Relaxed structures from a DFT study of these cases:
- an O vacancy with added N near the interface of amorphous HfO2 on amorphous In3GaZn2O8
- an O vacancy near the interface of amorphous HfO2 on amorphous In3GaZn2O8

They can include metastable forms and reference structures, such as a clean host or a free molecule. Learned potentials proposed many of the starting structures, and made any amorphous part.

A periodic cell (Ga10Hf40In30NO159Zn20, charge +3), relaxed in r2SCAN:
260
Lattice="11 0 0 0 11 0 0 0 26.6804" pbc="T T T"
O 4.345 5.731 0.331
In 1.729 9.267 0.293
O 5.069 0.018 0.534
O 3.479 8.258 0.73
Ga 0.835 4.098 0.766
O 10.503 5.402 0.907
In 9.618 1.848 0.964
Zn 5.024 1.901 1.071
O 0.413 7.785 1.143
O 6.97 5.321 1.423
Zn 6.902 7.415 1.438
O 7.417 9.637 1.467
O 8.855 7.345 1.585
In 9.604 9.402 1.799
O 0.552 2.639 1.928
O 0.689 10.216 1.922
In 1.837 0.972 2.045
O 1.927 5.047 2.03
In 4.838 9.511 1.976
In 3.645 6.496 2.114
Zn 7.199 0.433 2.19
In 8.856 5.27 2.306
O 3.53 2.189 2.385
Ga 0.724 6.461 2.428
O 9.214 0.414 2.479
O 6.368 2.277 2.502
Zn 5.901 4.132 2.459
O 9.097 3.21 2.735
O 5.37 7.612 2.765
O 3.119 10.426 2.952
Zn 2.996 3.788 3.34
O 2.112 7.335 3.319
O 4.566 5.016 3.485
O 5.8 10.72 3.508
O 10.495 5.879 3.671
In 1.532 9.249 3.709
Zn 4.294 0.912 3.751
Zn 7.721 2.411 3.921
O 10.254 9.087 3.894
In 10.933 3.444 3.951
O 0.668 1.307 4.212
O 7.86 5.637 4.209
In 9.946 0.138 4.503
In 5.752 6.577 4.645
In 9.222 7.372 4.649
O 8.004 0.695 4.926
O 1.81 3.849 4.866
O 7.264 8.079 4.924
In 6.653 9.954 5.28
O 3.509 1.481 5.37
O 6.979 3.094 5.612
O 9.709 3.626 5.618
O 3.833 6.893 5.702
Ga 8.016 4.647 5.805
O 1.839 9.243 5.767
In 1.526 1.432 6.143
In 2.58 5.262 6.208
O 6.251 5.478 6.341
O 4.725 9.777 6.252
Ga 3.389 8.494 6.447
O 10.692 0.117 6.5
O 9.857 7.986 6.535
Ga 4.234 0.499 6.738
Zn 5.42 3.587 6.785
In 7.596 1.464 6.891
Zn 0.279 9.229 6.917
O 7.445 10.39 7.185
O 5.541 1.585 7.392
O 8.731 5.353 7.402
O 0.895 5.537 7.354
O 3.763 4.198 7.5
In 10.452 3.982 7.625
O 2.709 0.492 7.751
O 0.784 2.334 7.921
Ga 9.029 7.109 7.868
O 9 2.329 8.091
Zn 6.397 5.998 8.154
O 2.978 8.219 8.258
In 10.268 0.591 8.529
O 7.439 7.599 8.719
O 6.319 4.046 8.775
O 0.508 9.766 8.836
Zn 1.144 6.46 8.977
In 6.997 9.756 9.066
Zn 2.062 2.083 9.341
O 10.236 7.026 9.264
In 2.623 10.07 9.28
Zn 5.36 1.265 9.359
In 4.346 4.383 9.547
O 4.849 10.354 9.612
O 7.216 1.142 9.733
O 9.053 10.013 9.708
In 7.968 3.319 9.766
O 9.998 4.244 9.788
O 5.282 6.376 9.848
O 3.946 2.387 9.883
O 2.599 5.538 10.052
In 3.547 7.433 10.123
Ga 10.483 8.783 10.194
O 10.325 1.221 10.495
O 1.282 7.76 10.563
O 2.272 0.466 10.729
Ga 9.719 5.894 10.783
In 7.027 7.167 10.943
O 7.935 5.268 11.133
O 6.664 9.217 11.131
O 1.604 2.928 11.17
In 8.447 0.525 11.275
O 9.139 7.65 11.395
O 3.504 8.954 11.533
In 10.527 3.024 11.599
Ga 5.068 10.059 11.599
Zn 0.686 0.381 11.763
O 8.391 2.72 11.821
In 3.537 1.885 11.908
O 4.128 4.137 11.925
In 1.997 4.781 11.955
O 10.931 9.605 11.962
O 10.874 5.211 12.123
O 5.384 0.855 12.302
In 1.587 8.306 12.542
O 5.915 6.774 12.702
Ga 4.567 5.654 12.792
Zn 7.888 4.3 12.87
O 10.773 1.464 13.1
In 9.342 8.799 13.139
O 8.198 10.76 13.154
O 2.919 6.384 13.28
O 2.627 1.031 13.589
O 5.154 9.778 13.619
O 10.982 7.437 13.728
O 1.25 3.89 13.887
Zn 6.027 8.105 14.082
Hf 6.314 0.356 14.292
N 6.368 4.155 14.252
O 9.147 4.678 14.323
Hf 0.041 5.546 14.302
O 5.241 4.675 14.4
O 7.912 8.111 14.38
Zn 3.365 10.419 14.353
O 2.251 8.832 14.457
Zn 9.622 0.674 14.595
Hf 1.094 1.978 14.646
O 5.32 1.927 15.278
Hf 2.977 7.302 15.422
O 0.337 10.921 15.351
O 7.968 0.41 15.54
O 10.32 2.428 15.56
Zn 8.399 6.771 15.571
O 4.925 7.691 15.69
O 1.608 5.867 15.774
O 5.598 10.544 16.059
O 10.107 5.975 16.151
O 2.26 2.127 16.275
O 7.041 5.48 16.284
O 2.96 10.588 16.308
Hf 5.928 3.774 16.395
Hf 9.318 3.929 16.365
O 7.622 2.788 16.534
Hf 1.121 9.844 16.814
Hf 4.191 1.069 16.852
O 7.656 7.852 17.166
O 2.308 7.953 17.205
Hf 5.824 8.855 17.216
O 4.172 3.385 17.293
Hf 7.88 0.934 17.441
O 10.724 8.256 17.437
O 0.177 4.104 17.52
Hf 0.655 6.37 17.616
O 9.571 10.687 17.751
Hf 2.077 3.282 17.893
O 8.765 4.768 18.141
O 5.918 1.302 18.207
Hf 7.195 6.04 18.308
O 9.296 2.088 18.358
Hf 9.043 8.822 18.448
O 6.069 4.412 18.495
O 5.328 7.335 18.481
O 4.532 9.864 18.514
O 7.218 10.041 18.481
O 1.245 10.727 18.588
O 3.351 1.739 18.699
O 2.169 5.203 18.695
O 0.915 2.205 19.221
Hf 10.48 0.618 19.374
Hf 10.115 3.731 19.442
Hf 5.169 2.895 19.484
O 10.727 5.923 19.486
Hf 3.684 8.18 19.524
O 8.347 7.196 19.567
O 1.596 7.777 19.818
Hf 5.895 10.672 20.049
O 10.011 9.501 20.094
Hf 2.481 0.711 20.209
O 6.814 2.505 20.482
O 8.645 4.554 20.617
Hf 1.573 5.812 20.638
O 3.709 6.529 20.659
O 4.56 1.051 20.75
O 9.813 2.035 20.802
O 2.75 9.77 20.819
O 5.085 9.03 20.941
O 0.627 0.228 21.113
O 4.342 3.762 21.099
O 0.441 4.087 21.092
Hf 9.341 6.335 21.182
Hf 0.726 9.094 21.264
O 7.364 10.631 21.336
O 2.324 2.011 21.773
O 0.144 7.015 21.89
Hf 7.575 3.489 22.003
O 8.103 7.614 22.129
Hf 0.321 2.217 22.169
O 6.443 5.21 22.337
Hf 4.423 5.536 22.299
O 2.285 5.667 22.536
Hf 4.188 2.181 22.702
Hf 3.909 9.177 22.688
Hf 8.248 9.539 22.677
O 10.255 9.405 22.846
O 1.986 8.592 22.88
O 8.871 5.307 23.044
O 4.199 0.083 23.145
O 6.236 2.385 23.237
O 8.948 2.615 23.328
O 4.827 7.399 23.286
O 4.049 4.053 23.627
O 0.611 0.714 23.77
Hf 7.286 6.588 23.808
Hf 1.362 6.871 23.847
O 0.477 3.307 23.871
O 7.291 8.654 24.255
O 8.626 10.93 24.264
O 3.248 1.881 24.604
Hf 9.733 4.227 24.599
Hf 7.537 1.716 24.708
Hf 10.521 10.268 24.734
O 6.141 0.203 24.931
O 10.946 5.926 24.918
O 3.778 9.22 24.877
O 5.763 5.789 24.975
O 2.827 6.294 25.041
Hf 4.137 0.15 25.308
Hf 1.188 1.903 25.324
O 0.601 8.514 25.269
O 8.052 3.514 25.53
O 8.443 6.241 25.461
Hf 3.855 4.299 25.608
Hf 4.499 7.377 25.614
Hf 7.288 9.886 26.071
O 10.848 0.574 26.247
O 10.604 3.124 26.216
O 9.294 9.153 26.221
O 5.309 3.138 26.327
O 2.175 3.523 26.325
Zn 6.743 4.685 26.309
Hf 10.05 7.132 26.366
O 2.386 0.324 26.526
O 6.063 8.276 26.54
O 7.923 0.958 26.665

A periodic cell (Ga10Hf40In30NO159Zn20, charge +2, net moment 1 μB), relaxed in r2SCAN:
260
Lattice="11 0 0 0 11 0 0 0 26.6804" pbc="T T T"
O 4.333 5.765 0.309
In 1.73 9.284 0.279
O 5.112 0.007 0.496
O 3.483 8.283 0.716
Ga 0.826 4.114 0.752
O 10.49 5.413 0.881
In 9.623 1.849 0.969
Zn 5.096 1.88 1.084
O 0.409 7.803 1.125
O 7.01 5.311 1.415
Zn 6.906 7.402 1.419
O 7.41 9.683 1.482
O 8.852 7.361 1.57
In 9.613 9.401 1.801
O 0.587 2.635 1.911
O 0.701 10.231 1.906
In 1.877 0.975 2.011
O 1.94 5.077 1.977
In 4.872 9.519 1.966
In 3.669 6.515 2.113
Zn 7.227 0.411 2.348
In 8.889 5.267 2.328
O 3.587 2.164 2.408
Ga 0.744 6.482 2.412
O 9.238 0.412 2.482
O 6.439 2.267 2.52
Zn 5.954 4.113 2.454
O 9.147 3.2 2.755
O 5.394 7.615 2.75
O 3.137 10.423 2.918
Zn 3.04 3.81 3.269
O 2.13 7.36 3.29
O 4.617 5.019 3.446
O 5.781 10.702 3.561
O 10.514 5.918 3.651
In 1.547 9.266 3.702
Zn 4.253 0.872 3.826
O 10.273 9.079 3.887
Zn 7.775 2.432 3.977
In 0.009 3.381 3.974
O 0.712 1.257 4.244
O 7.9 5.59 4.234
In 9.958 0.117 4.511
In 5.79 6.555 4.651
In 9.25 7.36 4.664
O 1.873 3.931 4.767
O 8.015 0.667 4.942
O 7.298 8.073 4.854
In 6.652 9.915 5.32
O 3.511 1.311 5.496
O 9.807 3.622 5.63
O 3.852 6.873 5.645
O 7.071 3.062 5.688
O 1.883 9.298 5.754
Ga 8.103 4.622 5.854
In 1.561 1.114 6.215
In 2.626 5.236 6.197
O 4.769 9.666 6.338
O 6.334 5.483 6.356
Ga 3.378 8.426 6.499
O 10.693 10.988 6.496
O 9.93 7.873 6.554
Zn 5.51 3.544 6.826
Ga 4.272 0.366 6.897
In 7.638 1.384 6.97
Zn 0.349 9.113 6.952
O 7.494 10.303 7.2
O 5.577 1.526 7.414
O 3.84 4.176 7.463
O 8.835 5.243 7.466
O 1.047 5.466 7.482
In 10.607 3.915 7.651
O 2.761 0.257 7.924
O 0.885 2.195 7.922
Ga 9.188 6.978 7.936
O 9.115 2.267 8.073
Zn 6.409 6 8.171
O 2.872 8.019 8.23
In 10.353 0.52 8.523
O 6.364 4.027 8.78
O 7.577 7.477 8.758
O 0.526 9.698 8.84
Zn 1.532 6.644 8.973
In 7.047 9.574 9.065
Zn 2.195 1.837 9.332
O 10.448 6.942 9.29
Zn 5.433 1.238 9.414
In 4.344 4.399 9.491
In 2.673 9.697 9.504
O 5.009 10.291 9.579
O 7.308 1.153 9.667
In 8.042 3.295 9.732
O 9.072 9.939 9.712
O 10.072 4.166 9.797
O 4.025 2.396 9.912
O 5.327 6.348 9.864
Ga 10.546 8.714 10.204
O 2.714 5.551 10.256
O 10.477 1.114 10.486
O 1.395 7.942 10.658
O 2.384 0.344 10.773
Ga 9.837 5.814 10.785
In 7.065 6.965 11.005
In 8.56 0.478 11.176
O 1.692 2.854 11.197
O 8.039 5.145 11.219
In 3.846 7.066 11.178
O 6.693 9.003 11.182
O 9.189 7.556 11.332
Ga 5.183 10.036 11.522
In 10.642 2.94 11.555
O 3.608 9.036 11.619
O 8.543 2.576 11.749
Zn 0.78 0.295 11.791
In 3.588 1.838 11.937
O 10.847 9.599 12.016
In 2.075 4.679 12.108
O 5.491 0.811 12.155
O 10.931 5.143 12.171
O 4.086 3.961 12.251
O 5.516 6.598 12.65
In 1.401 8.239 12.72
Zn 8.04 4.036 12.905
In 9.211 8.753 13.048
O 8.137 10.7 13.036
O 10.869 1.399 13.137
O 2.693 6.479 13.173
Ga 4.91 5.035 13.443
O 2.774 1.026 13.7
O 5.28 9.834 13.679
O 10.764 7.413 13.826
N 6.353 3.707 13.866
O 1.282 3.843 13.998
Zn 5.903 8.007 13.979
Hf 6.479 0.397 14.064
O 7.778 7.889 14.151
O 5.871 2.529 14.332
Hf 0.009 5.501 14.34
Zn 3.425 10.287 14.319
O 9.193 4.568 14.363
O 2.254 8.708 14.574
Zn 9.742 0.678 14.678
Hf 1.164 1.938 14.684
O 4.355 5.318 15.185
O 8.046 0.4 15.436
Hf 3.105 7.037 15.391
O 0.415 10.869 15.361
Zn 8.464 6.859 15.523
O 10.355 2.421 15.615
O 4.899 8.018 15.664
O 1.507 5.862 15.815
O 5.696 0.107 16.1
Hf 5.772 4.066 16.158
O 7.133 5.567 16.217
O 10.032 5.947 16.211
O 3.06 10.483 16.258
O 2.21 2.012 16.418
O 7.405 2.844 16.449
Hf 9.211 3.881 16.392
Hf 1.244 9.738 16.733
O 4.436 2.945 17.025
O 7.604 7.982 17.056
Hf 4.088 0.916 17.165
Hf 5.775 9.025 17.163
Hf 7.728 0.976 17.34
O 2.417 7.827 17.266
O 10.728 8.284 17.39
O 0.066 4.113 17.575
Hf 0.624 6.404 17.618
O 9.449 10.742 17.699
Hf 1.904 3.274 17.909
O 8.595 4.741 18.184
Hf 7.131 6.135 18.184
O 9.183 2.134 18.265
O 5.752 4.671 18.298
O 5.301 7.557 18.415
Hf 9.008 8.874 18.366
O 5.92 1.292 18.469
O 4.415 10.095 18.459
O 7.159 10.078 18.471
O 1.256 10.736 18.496
O 2.144 5.164 18.695
O 3.293 1.979 18.866
O 0.818 2.19 19.189
Hf 10.426 0.627 19.281
Hf 5.179 3.046 19.408
Hf 9.989 3.737 19.444
Hf 3.571 8.236 19.433
O 10.669 5.932 19.477
O 8.301 7.243 19.481
O 1.504 7.783 19.779
O 9.976 9.526 20.027
Hf 5.884 10.763 20.073
Hf 2.435 0.757 20.245
O 6.786 2.798 20.456
Hf 1.508 5.811 20.616
O 3.652 6.614 20.597
O 9.744 2.016 20.728
O 8.653 4.617 20.68
O 4.529 1.106 20.8
O 2.688 9.785 20.772
O 5.025 9.099 20.873
O 0.572 0.25 21.063
O 4.292 3.829 21.069
O 0.405 4.065 21.061
Hf 9.283 6.424 21.134
Hf 0.673 9.117 21.233
O 7.347 10.752 21.363
O 2.256 2.03 21.798
O 0.091 7.04 21.873
Hf 0.218 2.228 22.149
Hf 7.522 3.624 22.062
O 8.037 7.685 22.092
Hf 4.366 5.586 22.246
O 6.389 5.313 22.331
O 2.245 5.709 22.503
Hf 3.882 9.203 22.639
Hf 4.159 2.229 22.667
Hf 8.215 9.6 22.666
O 1.953 8.624 22.845
O 10.222 9.434 22.819
O 4.164 0.105 23.131
O 8.813 5.375 23.058
O 6.218 2.431 23.218
O 8.978 2.661 23.274
O 4.8 7.443 23.254
O 4.036 4.11 23.604
O 0.579 0.74 23.746
O 0.465 3.335 23.848
Hf 7.248 6.665 23.809
Hf 1.34 6.915 23.835
O 7.267 8.724 24.249
O 8.633 10.98 24.234
O 3.243 1.919 24.585
Hf 9.734 4.262 24.573
Hf 7.545 1.741 24.672
Hf 10.506 10.291 24.724
O 6.138 0.253 24.899
O 10.921 5.963 24.896
O 3.758 9.25 24.858
O 5.749 5.834 24.971
O 2.809 6.337 25.017
Hf 4.132 0.178 25.277
Hf 1.179 1.935 25.292
O 0.587 8.544 25.251
O 8.02 3.569 25.446
O 8.406 6.318 25.465
Hf 3.855 4.327 25.594
Hf 4.48 7.417 25.609
Hf 7.26 9.948 26.096
O 10.862 0.591 26.23
O 10.58 3.139 26.2
O 9.273 9.195 26.217
O 2.157 3.558 26.288
Zn 6.738 4.721 26.294
O 5.29 3.171 26.358
Hf 10.023 7.159 26.362
O 2.401 0.351 26.513
O 6.062 8.301 26.54
O 7.942 1.007 26.615

A periodic cell (Ga10Hf40In30NO159Zn20, charge +2, net moment 1 μB), relaxed in r2SCAN:
260
Lattice="11 0 0 0 11 0 0 0 26.6804" pbc="T T T"
O 4.322 5.75 0.313
In 1.726 9.283 0.285
O 5.099 0.005 0.512
O 3.472 8.272 0.728
Ga 0.829 4.108 0.756
O 10.5 5.415 0.895
In 9.623 1.844 0.969
Zn 5.079 1.886 1.066
O 0.401 7.804 1.138
O 6.984 5.313 1.427
Zn 6.906 7.412 1.429
O 7.423 9.658 1.481
O 8.853 7.351 1.595
In 9.622 9.397 1.812
O 0.574 2.636 1.917
O 0.712 10.221 1.932
In 1.866 0.971 2.034
O 1.93 5.052 2.016
In 4.859 9.508 1.97
In 3.661 6.498 2.112
Zn 7.227 0.414 2.282
In 8.873 5.263 2.313
O 3.568 2.176 2.385
Ga 0.735 6.474 2.413
O 9.239 0.408 2.493
O 6.397 2.255 2.538
Zn 5.937 4.108 2.467
O 9.12 3.198 2.742
O 5.383 7.606 2.764
O 3.144 10.425 2.951
Zn 3.021 3.791 3.305
O 2.128 7.339 3.301
O 4.594 5.008 3.467
O 5.81 10.694 3.542
O 10.517 5.882 3.661
In 1.571 9.249 3.734
Zn 4.311 0.902 3.772
In 10.979 3.42 3.949
O 10.289 9.075 3.906
Zn 7.768 2.395 3.967
O 0.708 1.285 4.224
O 7.891 5.594 4.22
In 9.981 0.121 4.523
In 5.788 6.548 4.647
In 9.256 7.352 4.663
O 1.861 3.84 4.841
O 7.298 8.057 4.88
O 8.038 0.658 4.96
In 6.675 9.916 5.307
O 3.548 1.404 5.419
O 9.773 3.605 5.615
O 7.051 3.041 5.67
O 3.874 6.85 5.708
Ga 8.068 4.61 5.825
O 1.893 9.174 5.794
In 1.579 1.36 6.167
In 2.639 5.21 6.217
O 6.304 5.448 6.339
O 4.761 9.706 6.292
O 10.766 0.05 6.504
Ga 3.429 8.422 6.52
O 9.9 7.93 6.551
Ga 4.273 0.423 6.802
Zn 5.484 3.529 6.808
Zn 0.335 9.154 6.941
In 7.631 1.385 6.977
O 7.488 10.303 7.202
O 5.574 1.529 7.42
O 8.8 5.29 7.417
O 0.967 5.5 7.373
O 3.825 4.145 7.498
In 10.533 3.939 7.631
O 2.744 0.402 7.805
O 0.875 2.293 7.933
Ga 9.101 7.04 7.901
O 9.105 2.272 8.081
Zn 6.444 5.964 8.154
O 3.032 8.108 8.335
In 10.377 0.539 8.525
O 7.511 7.509 8.734
O 6.388 3.998 8.762
O 0.576 9.69 8.856
Zn 1.248 6.431 8.999
In 7.051 9.61 9.079
O 10.321 6.967 9.283
Zn 5.424 1.211 9.421
Zn 2.136 2.023 9.39
In 2.688 9.977 9.354
In 4.412 4.344 9.542
O 7.304 1.095 9.646
O 4.93 10.287 9.566
In 8.051 3.292 9.747
O 9.112 9.939 9.707
O 10.074 4.2 9.787
O 5.337 6.306 9.836
O 4.027 2.372 9.93
O 2.675 5.457 10.082
Ga 10.555 8.707 10.215
In 3.612 7.331 10.273
O 10.478 1.142 10.487
O 1.337 7.686 10.63
O 2.366 0.43 10.773
Ga 9.774 5.833 10.814
In 6.997 6.984 11.075
O 6.639 9.03 11.128
In 8.563 0.488 11.177
O 1.681 2.905 11.198
O 8.002 5.151 11.17
O 9.145 7.569 11.389
O 3.525 8.957 11.533
Ga 5.106 9.995 11.545
In 10.627 2.97 11.595
O 8.521 2.598 11.75
Zn 0.777 0.3 11.804
In 3.611 1.883 11.975
In 2.085 4.762 12.021
O 10.979 9.538 11.979
O 5.468 0.781 12.122
O 10.929 5.148 12.15
O 4.114 4.017 12.195
In 1.605 8.171 12.65
O 5.824 6.567 12.815
Zn 7.923 4.089 12.888
O 8.173 10.705 13.024
O 10.861 1.402 13.133
In 9.354 8.756 13.099
O 2.849 6.373 13.257
Ga 4.644 5.308 13.37
O 5.244 9.812 13.625
O 2.764 1.03 13.698
O 10.909 7.385 13.775
N 6.314 3.683 13.937
Hf 6.488 0.367 14.045
O 1.289 3.848 13.95
Zn 5.995 8.036 14.03
O 5.895 2.439 14.304
O 9.168 4.609 14.32
Hf 0.024 5.485 14.336
O 7.886 8.161 14.329
Zn 3.428 10.299 14.354
O 2.31 8.685 14.548
Zn 9.728 0.708 14.681
Hf 1.161 1.963 14.681
O 4.37 5.354 15.215
O 8.035 0.422 15.434
O 0.397 10.885 15.365
Zn 8.451 6.874 15.528
Hf 3.119 7.052 15.456
O 10.348 2.469 15.59
O 4.92 8.04 15.679
O 1.513 5.852 15.841
O 5.683 0.047 16.087
Hf 5.779 4.052 16.053
O 7.176 5.535 16.219
O 10.034 5.959 16.195
O 3.015 10.506 16.272
O 2.203 2.057 16.409
Hf 9.181 3.919 16.373
O 7.425 2.842 16.463
Hf 1.206 9.761 16.758
O 4.498 2.905 16.977
O 7.588 7.956 17.102
Hf 4.104 0.919 17.156
Hf 5.784 9.025 17.183
Hf 7.736 0.983 17.343
O 2.402 7.853 17.295
O 10.713 8.281 17.401
O 0.042 4.118 17.583
Hf 0.605 6.401 17.619
O 9.456 10.729 17.703
Hf 1.874 3.282 17.919
O 8.593 4.734 18.196
Hf 7.116 6.113 18.192
O 9.179 2.113 18.296
O 5.73 4.679 18.323
O 5.274 7.554 18.427
Hf 8.992 8.864 18.385
O 5.924 1.282 18.467
O 4.409 10.1 18.469
O 7.166 10.078 18.494
O 1.239 10.743 18.515
O 2.127 5.168 18.703
O 3.294 1.996 18.851
O 0.805 2.188 19.201
Hf 10.406 0.62 19.302
Hf 5.186 3.051 19.386
Hf 9.976 3.732 19.45
Hf 3.56 8.243 19.431
O 10.656 5.933 19.489
O 8.285 7.229 19.502
O 1.487 7.79 19.798
O 9.961 9.527 20.048
Hf 5.881 10.766 20.081
Hf 2.432 0.762 20.234
O 6.778 2.775 20.465
Hf 1.497 5.817 20.622
O 3.635 6.619 20.602
O 8.645 4.609 20.695
O 4.513 1.098 20.8
O 9.735 2.015 20.753
O 2.68 9.791 20.78
O 5.019 9.1 20.88
O 0.571 0.253 21.073
O 4.297 3.823 21.065
O 0.398 4.065 21.068
Hf 9.274 6.419 21.142
Hf 0.668 9.12 21.243
O 7.334 10.753 21.387
O 2.255 2.031 21.796
O 0.08 7.039 21.89
Hf 7.512 3.609 22.064
O 8.033 7.682 22.11
Hf 0.223 2.229 22.15
Hf 4.36 5.578 22.231
O 6.383 5.304 22.339
O 2.239 5.704 22.508
Hf 3.877 9.2 22.638
Hf 4.155 2.224 22.662
Hf 8.206 9.598 22.682
O 10.213 9.438 22.834
O 1.947 8.622 22.854
O 4.161 0.101 23.139
O 8.803 5.369 23.076
O 6.209 2.426 23.237
O 8.955 2.655 23.299
O 4.792 7.437 23.261
O 4.027 4.107 23.597
O 0.576 0.735 23.758
Hf 7.241 6.655 23.814
Hf 1.333 6.909 23.835
O 0.457 3.329 23.855
O 7.258 8.715 24.264
O 8.619 10.973 24.264
O 3.238 1.918 24.59
Hf 9.726 4.253 24.58
Hf 7.529 1.744 24.694
Hf 10.502 10.288 24.733
O 6.13 0.246 24.916
O 10.913 5.96 24.902
O 3.751 9.245 24.868
O 5.741 5.827 24.979
O 2.8 6.33 25.024
Hf 4.125 0.174 25.281
Hf 1.177 1.93 25.299
O 0.583 8.539 25.262
O 8.027 3.558 25.487
O 8.396 6.317 25.485
Hf 3.853 4.318 25.584
Hf 4.469 7.409 25.608
Hf 7.259 9.931 26.095
O 10.857 0.587 26.245
O 10.584 3.138 26.209
O 9.274 9.185 26.227
O 5.298 3.161 26.337
O 2.158 3.557 26.294
Zn 6.734 4.724 26.301
Hf 10.023 7.156 26.363
O 2.394 0.347 26.522
O 6.045 8.298 26.554
O 7.921 0.997 26.651
